Relaxed structures: InAs/Al0.75Ga0.25Sb on GaSb(001)

Each layer is strained to the substrate's lattice, and an alloy is one quasirandom cell.

A superlattice of the two layers (Al19As24Ga5In24Sb24), relaxed in r2SCAN:
96
Lattice="8.6394 0 0 0 8.6394 0 0 0 36.7725" pbc="T T T"
In 0.001 -0.001 0.747
In 4.32 -0.001 0.753
In 0.001 4.32 0.753
In 4.32 4.32 0.753
As 2.159 0 2.27
As 6.481 -0.001 2.269
As 2.16 4.32 2.272
As 6.48 4.32 2.271
In 2.16 2.159 3.792
In 6.481 2.159 3.791
In 2.16 6.48 3.792
In 6.481 6.48 3.792
As 0 2.159 5.309
As 4.321 2.159 5.308
As 0.001 6.479 5.309
As 4.321 6.48 5.308
In 0.001 0 6.827
In 4.321 0 6.827
In 0.001 4.319 6.827
In 4.321 4.319 6.826
As 2.161 0 8.344
As 6.48 0 8.344
As 2.161 4.319 8.344
As 6.48 4.319 8.344
In 2.161 2.159 9.862
In 6.48 2.159 9.862
In 2.161 6.479 9.862
In 6.48 6.479 9.862
As 0.001 2.159 11.379
As 4.32 2.159 11.38
As 0.001 6.48 11.379
As 4.32 6.479 11.38
In 0 0 12.898
In 4.32 0 12.898
In 0 4.319 12.895
In 4.32 4.319 12.897
As 2.161 0 14.416
As 6.48 0 14.416
As 2.16 4.319 14.413
As 6.481 4.319 14.413
In 2.162 2.162 15.93
In 6.479 2.162 15.931
In 2.162 6.477 15.931
In 6.479 6.477 15.931
As 0.001 2.159 17.47
As 4.32 2.164 17.468
As 0 6.48 17.469
As 4.32 6.475 17.467
Al 0.001 0 18.759
Al 4.319 0 18.754
Al 0 4.32 18.753
Ga 4.319 4.32 18.789
Sb 6.476 0 20.303
Sb 2.158 4.321 20.31
Sb 6.482 4.32 20.308
Sb 2.163 8.638 20.305
Al 2.165 2.157 21.853
Al 6.475 2.157 21.852
Al 2.164 6.482 21.858
Al 6.474 6.482 21.853
Sb 0 2.16 23.395
Sb 4.32 2.159 23.41
Sb 4.322 6.48 23.415
Sb 8.635 6.48 23.401
Ga 4.322 0.003 24.948
Al 8.637 0.004 24.95
Ga 4.322 4.317 24.946
Al 8.637 4.316 24.946
Sb 2.17 0 26.489
Sb 6.469 0.007 26.497
Sb 2.167 4.321 26.484
Sb 6.471 4.314 26.492
Al 2.166 2.164 28.033
Ga 6.466 2.164 28.037
Al 2.168 6.477 28.037
Al 6.469 6.477 28.041
Sb 4.323 2.167 29.591
Sb 8.63 2.16 29.57
Sb 0 6.48 29.578
Sb 4.318 6.474 29.599
Al 4.323 0.002 31.14
Al 8.636 0.003 31.128
Ga 4.322 4.318 31.136
Al 8.635 4.318 31.125
Sb 2.157 0.004 32.682
Sb 6.482 0 32.688
Sb 2.163 4.317 32.674
Sb 6.474 4.32 32.679
Al 2.162 2.163 34.237
Al 6.477 2.162 34.238
Al 2.162 6.478 34.232
Al 6.477 6.477 34.237
Sb 0 2.164 35.766
Sb 4.319 2.16 35.771
Sb 0.002 6.476 35.764
Sb 4.318 6.479 35.768
